Relaxed point defects in Ag2HgSiTeS3 (Cm)

Each is one defect in a periodic cell, named by the atoms that it adds and removes. Nearby atoms may have rearranged, and its site needn't be the most stable one. Unless it was free, the lattice is the bulk crystal's, which may come from another functional.

One interstitial Co atom (Ag12CoHg6S18Si6Te6, charge +3, atomic moments summing to 2 μB), loosely relaxed in r2SCAN+rVV10:
49
Lattice="8.1116 -3.9448 -5.8036 -8.35 3.9448 -5.8947 8.2308 7.8897 0.0456" pbc="T T T"
S 1.853 2.238 -10.29
S 5.962 6.204 -10.277
Si 1.697 3.954 -9.029
Si 5.859 7.908 -9.001
Hg 1.655 0.108 -8.8
Hg 5.715 4.077 -8.811
S 8.153 3.902 -7.755
S -0.014 4.03 -7.754
S 4.115 8.004 -7.781
S 4.083 0.162 -7.732
Te 7.718 -0.036 -7.289
Te -0.523 7.935 -7.334
Te -4.657 3.904 -7.223
Te 3.491 4.009 -7.232
Te 11.732 4.162 -7.198
Te 7.649 7.798 -7.193
Ag -0.127 2.306 -5.987
Ag 8.322 -2.553 -5.924
Ag 12.36 1.744 -5.904
Ag 4.208 6.385 -5.917
Ag 4.431 -1.396 -5.826
Ag 4.038 1.733 -5.752
Ag 8.524 5.457 -5.834
Ag 0.068 5.625 -5.847
Ag -4.117 6.29 -5.825
Ag -0.01 10.262 -5.801
Ag 8.251 2.391 -5.743
Ag 4.177 9.427 -5.706
S 6.215 5.447 -4.574
S -2.067 5.82 -4.455
S 2.072 6.324 -4.472
S 6.298 -2.222 -4.397
S 10.274 1.692 -4.429
S 6.118 2.075 -4.397
S 10.473 6.083 -4.429
S 1.996 9.717 -4.407
S 1.879 1.68 -4.27
S -2.111 2.328 -4.294
Si 1.947 -0.169 -3.177
Co -0.184 1.852 -3.154
Si 5.985 3.803 -3.182
Si -2.324 4.162 -3.18
Si 1.782 8.005 -3.16
Hg 5.445 7.193 -3.05
Hg 10.072 3.846 -2.997
Hg 5.939 -0.12 -2.882
Hg 1.958 4.399 -2.825
S 8.302 7.699 -2.065
S 4.28 3.902 -1.892

One interstitial Co atom (Ag12CoHg6S18Si6Te6, charge +1, atomic moments summing to 2 μB), loosely relaxed in r2SCAN+rVV10:
49
Lattice="8.1116 -3.9448 -5.8036 -8.35 3.9448 -5.8947 8.2308 7.8897 0.0456" pbc="T T T"
S 6.009 6.406 -10.454
S 1.806 2.239 -10.197
Hg 5.439 4.452 -8.968
Si 5.769 8.012 -9.046
Hg 1.595 -0.048 -8.859
Si 1.574 3.954 -8.937
Co 7.101 2.426 -8.674
S 4.016 7.84 -7.868
S 4.004 -0.161 -7.799
S 8.253 4.063 -7.803
S -0.106 4.019 -7.646
Te 7.58 0.075 -7.366
Te -4.759 3.943 -7.252
Te 7.585 7.843 -7.284
Te 3.416 3.885 -7.225
Te 11.767 3.88 -7.159
Te -0.684 7.833 -7.229
Ag 4.265 1.498 -5.95
Ag 0.068 2.259 -5.87
Ag 4.214 6.271 -5.913
Ag 4.201 9.397 -5.931
Ag 0.184 10.188 -5.931
Ag 8.237 -2.317 -5.787
Ag 4.133 -1.656 -5.771
Ag 8.247 2.495 -5.779
Ag -4.206 6.354 -5.818
Ag 12.294 1.477 -5.727
Ag 8.236 5.55 -5.721
Ag 0.013 5.589 -5.583
S 2.071 1.642 -4.484
S -2.096 1.984 -4.461
S -2.247 5.428 -4.473
S 2.1 9.581 -4.45
S 6.13 -2.063 -4.354
S 6.115 2.19 -4.394
S 6.097 5.607 -4.386
S 2.105 6.144 -4.401
S 10.169 1.699 -4.333
S 10.218 6.147 -4.335
Si -2.407 3.684 -3.246
Si 1.928 7.88 -3.184
Si 1.806 -0.01 -3.148
Hg 1.759 3.793 -3.062
Si 5.879 3.895 -3.13
Hg 9.889 3.949 -2.893
Hg 5.89 7.729 -2.88
Hg 5.876 0.092 -2.798
S 0.067 0.053 -1.925
S 4.129 3.906 -1.935

One interstitial Co atom (Ag12CoHg6S18Si6Te6, charge -1, atomic moments summing to 1.9 μB), loosely relaxed in r2SCAN+rVV10:
49
Lattice="8.1116 -3.9448 -5.8036 -8.35 3.9448 -5.8947 8.2308 7.8897 0.0456" pbc="T T T"
S 5.853 6.728 -10.664
S 2.009 2.273 -10.18
Hg 4.965 4.172 -9.283
Si 5.83 8.143 -9.157
Si 1.573 3.936 -8.888
Hg 1.771 0.089 -8.771
S 8.022 3.972 -8.263
S 4.227 0.023 -7.773
S 4.14 8.006 -7.844
S -0.173 3.803 -7.708
Te 7.64 7.744 -7.377
Te 7.842 -0.021 -7.33
Te -4.749 4.148 -7.204
Te -0.647 7.726 -7.094
Te 11.578 3.971 -7.049
Te 3.285 4.108 -7.025
Ag 7.912 2.539 -6.21
Ag 4.207 1.71 -5.904
Ag 8.35 5.385 -5.908
Ag 4.594 6.462 -5.917
Ag 4.32 9.636 -5.931
Ag 4.18 -1.536 -5.777
Ag -0.051 2.089 -5.822
Ag 0.547 5.238 -5.754
Ag 8.388 -2.31 -5.733
Ag 12.046 1.499 -5.698
Ag -3.802 6.563 -5.688
Ag 0.034 9.985 -5.579
S -1.87 5.052 -4.784
S 2.01 1.563 -4.455
S 2.36 6.349 -4.479
Co -1.015 7.156 -4.481
S 6.159 2.318 -4.399
S 2.19 9.729 -4.417
S 6.205 -1.844 -4.344
S 9.945 1.679 -4.303
S 6.319 5.723 -4.258
S 10.243 6.097 -4.266
S -2.089 1.844 -4.248
Hg 1.842 3.941 -3.276
Si -2.156 3.701 -3.202
Si 1.88 7.996 -3.224
Si 1.781 -0.058 -3.074
Si 5.934 3.99 -3.095
Hg 5.802 0.227 -2.826
Hg 9.986 3.856 -2.799
Hg 5.853 7.738 -2.531
S 4.147 3.968 -2.001
S 8.349 7.769 -1.701

One interstitial Co atom (Ag12CoHg6S18Si6Te6, atomic moments summing to 1.1 μB), loosely relaxed in r2SCAN+rVV10:
49
Lattice="8.1116 -3.9448 -5.8036 -8.35 3.9448 -5.8947 8.2308 7.8897 0.0456" pbc="T T T"
S 1.996 2.219 -10.222
S 5.981 6.174 -10.192
Si 1.686 3.917 -8.975
Si 5.676 -0.008 -8.851
Si 5.753 7.875 -8.908
Hg 5.674 3.996 -8.718
Hg 1.593 7.628 -8.705
Hg 1.567 0.179 -8.592
S -0.098 3.846 -7.836
S 8.143 3.93 -7.777
S 4.023 7.873 -7.689
S 3.97 0.049 -7.595
Te -4.713 3.939 -7.354
Te 11.649 3.864 -7.261
Te 7.538 -0.215 -7.173
Te -0.639 7.958 -7.201
Te 3.443 3.97 -7.147
Te 7.525 8.035 -7.094
Ag 8.459 2.152 -6.011
Ag -0.262 5.495 -5.951
Ag -4.006 6.365 -5.962
Ag 4.168 -1.747 -5.857
Ag 8.37 5.629 -5.946
Ag -0.007 10.381 -5.899
Ag 12.469 1.457 -5.843
Ag 4.081 9.546 -5.78
Ag 4.341 1.704 -5.708
Ag 4.306 6.308 -5.734
Ag 8.362 -2.492 -5.624
Ag 0.019 2.611 -5.594
S 1.931 6.675 -4.762
S 2.017 1.293 -4.588
S 6.124 -2.292 -4.375
S 10.304 1.659 -4.364
S 6.326 2.257 -4.37
S 6.245 5.62 -4.4
S -2.187 2.229 -4.326
S -2.194 5.654 -4.313
S 10.276 5.797 -4.333
S 1.948 9.923 -4.322
Hg 1.516 4.421 -3.703
Si 1.872 -0.315 -3.249
Si 1.742 8.119 -3.218
Hg 5.835 0.01 -3.079
Si 5.918 3.943 -3.102
Hg 5.756 7.772 -3.019
Co 0.811 2.21 -2.891
S 0.097 0.117 -2.098
S 4.083 3.927 -2.081

One interstitial Co atom (Ag12CoHg6S18Si6Te6, charge +2, atomic moments summing to 2.7 μB), loosely relaxed in r2SCAN+rVV10:
49
Lattice="8.1116 -3.9448 -5.8036 -8.35 3.9448 -5.8947 8.2308 7.8897 0.0456" pbc="T T T"
S 1.906 2.234 -10.289
S 5.965 6.2 -10.281
Si 1.662 3.95 -9.034
Si 5.827 7.902 -9.003
Hg 1.625 0.123 -8.773
Hg 5.68 4.069 -8.794
S 8.146 3.876 -7.783
S -0.056 3.991 -7.79
S 4.086 7.989 -7.797
S 4.067 0.141 -7.736
Te 7.693 -0.06 -7.292
Te 3.455 4.045 -7.255
Te -0.552 7.901 -7.329
Te -4.676 3.944 -7.247
Te 11.711 4.149 -7.185
Te 7.617 7.779 -7.205
Ag 0.02 2.267 -5.999
Ag 8.377 -2.566 -5.873
Ag 12.369 1.72 -5.881
Ag 8.562 5.44 -5.868
Ag 4.31 6.387 -5.896
Ag 4.421 -1.4 -5.818
Ag 4.014 1.774 -5.785
Ag 0.106 5.566 -5.841
Ag -4.037 6.339 -5.825
Ag 0.022 10.201 -5.774
Ag 8.226 2.402 -5.732
Ag 4.211 9.458 -5.743
S 6.259 5.467 -4.555
S 2.1 6.353 -4.505
S 6.289 -2.231 -4.404
S 10.25 1.686 -4.441
S 6.078 2.1 -4.41
S -2.033 5.81 -4.434
S 10.46 6.08 -4.405
S 2.033 9.728 -4.392
S -2.083 2.33 -4.321
S 1.876 1.695 -4.247
Si 1.915 -0.163 -3.165
Si 5.968 3.819 -3.177
Si -2.348 4.136 -3.185
Si 1.784 8.008 -3.168
Co -0.189 1.857 -3.143
Hg 10.039 3.826 -2.955
Hg 5.495 7.228 -3.015
Hg 5.889 -0.116 -2.898
Hg 1.904 4.469 -2.829
S 8.271 7.716 -2.042
S 4.241 3.931 -1.929
